Relaxed structures: P21/m ZrSe3(001) on P63mc AlN(11-20)

4 cells of ZrSe3(001) on 3 of AlN(11-20), with [100] along [1-100]; the film is strained by −0.8% and −0.9% in the plane and +0.8% along its normal. The learned potential PET-MAD placed the film on the substrate, for up to three pairs of terminations. DFT then relaxed up to 6 Å on each side of the interface, with the rest of the substrate held and the rest of the film rigid, and the same atoms of each slab alone.

The interface (72 Al, 72 N, 72 Se and 24 Zr atoms), relaxed in r2SCAN+rVV10:
240
Lattice="0 5.3721 0 -14.9154 0 0 0 0 60.48" pbc="T T F"
N -11.808 0.896 7.7
N -6.837 0.896 7.7
N -1.865 0.896 7.7
N -14.293 4.478 7.701
N -9.321 4.478 7.701
N -4.349 4.478 7.701
Al -10.046 0.734 7.871
Al -5.074 0.734 7.871
Al -0.102 0.734 7.871
Al -12.53 4.64 7.868
Al -7.559 4.64 7.868
Al -2.587 4.64 7.868
N -14.324 1.79 9.221
Al -12.428 1.804 9.183
N -9.353 1.79 9.221
Al -7.456 1.804 9.183
N -4.381 1.79 9.221
Al -2.484 1.804 9.183
N -11.838 3.582 9.219
Al -9.943 3.568 9.182
N -6.867 3.582 9.219
Al -4.971 3.568 9.182
N -1.895 3.582 9.219
Al 0.001 3.568 9.182
N -11.853 0.905 10.776
Al -9.953 0.891 10.795
N -6.881 0.905 10.776
Al -4.981 0.891 10.795
N -1.909 0.905 10.776
Al -0.009 0.891 10.795
N -14.338 4.468 10.776
Al -12.438 4.482 10.794
N -9.366 4.468 10.776
Al -7.466 4.482 10.794
N -4.395 4.468 10.776
Al -2.494 4.482 10.794
N -14.333 1.79 12.328
Al -12.438 1.794 12.331
N -9.361 1.79 12.328
Al -7.466 1.794 12.331
N -4.39 1.79 12.328
Al -2.494 1.794 12.331
N -11.848 3.582 12.328
Al -9.952 3.579 12.33
N -6.876 3.582 12.328
Al -4.98 3.579 12.33
N -1.904 3.582 12.328
Al -0.009 3.579 12.33
N -11.849 0.895 13.877
Al -9.952 0.895 13.877
N -6.878 0.895 13.877
Al -4.98 0.895 13.877
N -1.906 0.895 13.877
Al -0.008 0.895 13.877
N -14.335 4.477 13.877
Al -12.438 4.477 13.877
N -9.364 4.477 13.877
Al -7.466 4.477 13.877
N -4.392 4.477 13.877
Al -2.494 4.477 13.877
N -14.335 1.791 15.428
Al -12.438 1.791 15.428
N -9.364 1.791 15.428
Al -7.466 1.791 15.428
N -4.392 1.791 15.428
Al -2.494 1.791 15.428
N -11.849 3.581 15.428
Al -9.952 3.581 15.428
N -6.878 3.581 15.428
Al -4.98 3.581 15.428
N -1.906 3.581 15.428
Al -0.008 3.581 15.428
N -11.849 0.895 16.978
Al -9.952 0.895 16.978
N -6.878 0.895 16.978
Al -4.98 0.895 16.978
N -1.906 0.895 16.978
Al -0.008 0.895 16.978
N -14.335 4.477 16.978
Al -12.438 4.477 16.978
N -9.364 4.477 16.978
Al -7.466 4.477 16.978
N -4.392 4.477 16.978
Al -2.494 4.477 16.978
N -14.335 1.791 18.529
Al -12.438 1.791 18.529
N -9.364 1.791 18.529
Al -7.466 1.791 18.529
N -4.392 1.791 18.529
Al -2.494 1.791 18.529
N -11.849 3.581 18.529
Al -9.952 3.581 18.529
N -6.878 3.581 18.529
Al -4.98 3.581 18.529
N -1.906 3.581 18.529
Al -0.008 3.581 18.529
N -11.849 0.896 20.082
Al -9.952 0.895 20.083
N -6.874 0.893 20.074
Al -4.976 0.895 20.085
N -1.905 0.896 20.081
Al -0.008 0.896 20.081
N -14.332 4.479 20.074
Al -12.434 4.477 20.085
N -9.363 4.476 20.081
Al -7.466 4.476 20.081
N -4.391 4.476 20.082
Al -2.495 4.477 20.083
N -14.337 1.785 21.627
Al -12.438 1.794 21.632
N -9.363 1.782 21.632
Al -7.463 1.793 21.612
N -4.391 1.785 21.636
Al -2.492 1.795 21.629
N -11.849 3.587 21.636
Al -9.95 3.577 21.629
N -6.879 3.587 21.627
Al -4.98 3.579 21.632
N -1.905 3.59 21.632
Al -0.006 3.579 21.612
Al -14.912 0.888 23.215
N -11.841 0.892 23.201
Al -9.951 0.886 23.22
N -6.857 0.888 23.176
Al -4.961 0.892 23.229
N -1.892 0.891 23.194
N -14.315 4.485 23.176
Al -12.419 4.48 23.229
N -9.349 4.482 23.194
Al -7.455 4.484 23.215
N -4.383 4.481 23.201
Al -2.493 4.486 23.22
Al -7.556 1.942 24.515
Al -0.099 3.431 24.515
Al -12.512 1.915 24.608
Al -2.554 1.909 24.605
Al -10.012 3.463 24.604
Al -5.054 3.457 24.608
N -14.3 1.806 24.691
N -9.326 1.796 24.698
N -4.34 1.801 24.713
N -11.797 3.571 24.713
N -6.842 3.566 24.691
N -1.868 3.577 24.698
Se -1.51 1.097 27.296
Se -8.967 4.279 27.296
Se -12.489 1.12 27.354
Se -5.03 4.255 27.354
Se -5.209 1.222 27.626
Se -12.666 4.154 27.627
Se -8.845 1.239 27.674
Se -1.387 4.138 27.675
Zr -3.28 0.019 29.149
Zr -14.47 0.074 29.126
Zr -7.013 5.303 29.126
Zr -10.737 5.358 29.149
Se -14.47 2.719 30.106
Se -10.742 2.679 30.12
Se -7.013 2.655 30.106
Se -3.284 2.695 30.12
Se -12.616 0.019 31.134
Se -1.409 0.025 31.137
Se -8.866 5.353 31.137
Se -5.158 5.359 31.133
Zr -12.606 2.687 32.114
Zr -8.877 2.687 32.114
Zr -5.148 2.687 32.114
Zr -1.42 2.687 32.114
Se -14.47 3.886 33.729
Se -10.742 3.886 33.729
Se -7.013 3.886 33.729
Se -3.284 3.886 33.729
Se -14.471 1.53 33.785
Se -10.742 1.53 33.785
Se -7.013 1.53 33.785
Se -3.284 1.53 33.785
Se -12.606 5.307 36.998
Se -8.877 5.307 36.998
Se -5.148 5.307 36.998
Se -1.419 5.307 36.998
Se -12.606 2.951 37.054
Se -8.877 2.951 37.054
Se -5.149 2.951 37.054
Se -1.42 2.951 37.054
Zr -14.471 4.151 38.668
Zr -10.742 4.151 38.668
Zr -7.013 4.151 38.668
Zr -3.284 4.151 38.668
Se -14.471 1.461 39.652
Se -10.742 1.461 39.652
Se -7.013 1.461 39.652
Se -3.284 1.461 39.652
Se -12.606 4.153 40.669
Se -8.877 4.153 40.669
Se -5.148 4.153 40.669
Se -1.419 4.153 40.669
Zr -12.606 1.463 41.653
Zr -8.877 1.463 41.653
Zr -5.148 1.463 41.653
Zr -1.42 1.463 41.653
Se -14.471 0.306 43.323
Se -10.742 0.306 43.323
Se -7.013 0.306 43.323
Se -3.284 0.306 43.323
Se -14.47 2.663 43.267
Se -10.742 2.663 43.267
Se -7.013 2.663 43.267
Se -3.284 2.663 43.267
Se -12.606 4.084 46.536
Se -8.877 4.084 46.536
Se -5.148 4.084 46.536
Se -1.419 4.084 46.536
Se -12.606 1.727 46.593
Se -8.877 1.727 46.593
Se -5.149 1.727 46.593
Se -1.42 1.727 46.593
Zr -14.471 2.927 48.207
Zr -10.742 2.927 48.207
Zr -7.013 2.927 48.207
Zr -3.284 2.927 48.207
Se -14.472 0.239 49.201
Se -10.743 0.239 49.201
Se -7.014 0.239 49.201
Se -3.285 0.239 49.201
Se -12.605 2.928 50.198
Se -8.877 2.928 50.198
Se -5.148 2.928 50.198
Se -1.419 2.928 50.198
Zr -12.609 0.24 51.195
Zr -8.88 0.24 51.195
Zr -5.151 0.24 51.195
Zr -1.423 0.24 51.195
Se -14.478 1.419 52.823
Se -10.749 1.419 52.823
Se -7.02 1.419 52.823
Se -3.291 1.419 52.823
Se -14.469 4.448 52.85
Se -10.74 4.448 52.85
Se -7.011 4.448 52.85
Se -3.282 4.448 52.85

The strained slab of P21/m ZrSe3(001) alone (72 Se and 24 Zr atoms), relaxed in r2SCAN+rVV10:
96
Lattice="0 5.3721 0 -14.9154 0 0 0 0 38.4" pbc="T T F"
Se -12.607 1.178 6.529
Se -8.878 1.181 6.533
Se -5.15 1.179 6.53
Se -1.421 1.178 6.529
Se -12.599 4.196 6.529
Se -8.87 4.199 6.524
Se -5.141 4.196 6.528
Se -1.412 4.196 6.528
Zr -14.467 0.001 8.169
Zr -10.738 0.001 8.169
Zr -7.01 0.001 8.169
Zr -3.281 0.001 8.169
Se -14.467 2.685 9.153
Se -10.739 2.685 9.153
Se -7.01 2.685 9.153
Se -3.281 2.685 9.153
Se -12.603 0.002 10.166
Se -8.874 0.001 10.166
Se -5.145 0.002 10.166
Se -1.416 0.002 10.166
Zr -12.603 2.685 11.149
Zr -8.874 2.685 11.149
Zr -5.145 2.685 11.149
Zr -1.416 2.685 11.149
Se -14.467 1.529 12.82
Se -10.738 1.529 12.82
Se -7.009 1.529 12.82
Se -3.28 1.529 12.82
Se -14.467 3.885 12.764
Se -10.738 3.885 12.764
Se -7.009 3.885 12.764
Se -3.28 3.885 12.764
Se -12.602 5.306 16.032
Se -8.874 5.306 16.032
Se -5.145 5.306 16.032
Se -1.416 5.306 16.032
Se -12.603 2.95 16.089
Se -8.874 2.95 16.089
Se -5.145 2.95 16.089
Se -1.416 2.95 16.089
Zr -14.467 4.149 17.703
Zr -10.738 4.149 17.703
Zr -7.009 4.149 17.703
Zr -3.281 4.149 17.703
Se -14.467 1.46 18.687
Se -10.738 1.46 18.687
Se -7.01 1.46 18.687
Se -3.281 1.46 18.687
Se -12.603 4.151 19.704
Se -8.874 4.151 19.704
Se -5.145 4.151 19.704
Se -1.416 4.151 19.704
Zr -12.603 1.462 20.687
Zr -8.874 1.462 20.687
Zr -5.145 1.462 20.687
Zr -1.416 1.462 20.687
Se -14.467 2.662 22.302
Se -10.738 2.662 22.302
Se -7.009 2.662 22.302
Se -3.28 2.662 22.302
Se -14.467 0.305 22.358
Se -10.738 0.305 22.358
Se -7.009 0.305 22.358
Se -3.28 0.305 22.358
Se -12.603 1.726 25.627
Se -8.874 1.726 25.627
Se -5.145 1.726 25.627
Se -1.416 1.726 25.627
Se -12.602 4.082 25.571
Se -8.874 4.082 25.571
Se -5.145 4.082 25.571
Se -1.416 4.082 25.571
Zr -14.467 2.926 27.241
Zr -10.738 2.926 27.241
Zr -7.009 2.926 27.241
Zr -3.281 2.926 27.241
Se -14.469 0.238 28.236
Se -10.74 0.238 28.236
Se -7.011 0.238 28.236
Se -3.282 0.238 28.236
Se -12.602 2.927 29.233
Se -8.873 2.927 29.233
Se -5.144 2.927 29.233
Se -1.416 2.927 29.233
Zr -12.606 0.239 30.23
Zr -8.877 0.239 30.23
Zr -5.148 0.239 30.23
Zr -1.419 0.239 30.23
Se -14.474 1.417 31.858
Se -10.745 1.417 31.858
Se -7.017 1.417 31.858
Se -3.288 1.417 31.858
Se -14.465 4.447 31.885
Se -10.736 4.447 31.885
Se -7.008 4.447 31.885
Se -3.279 4.447 31.885
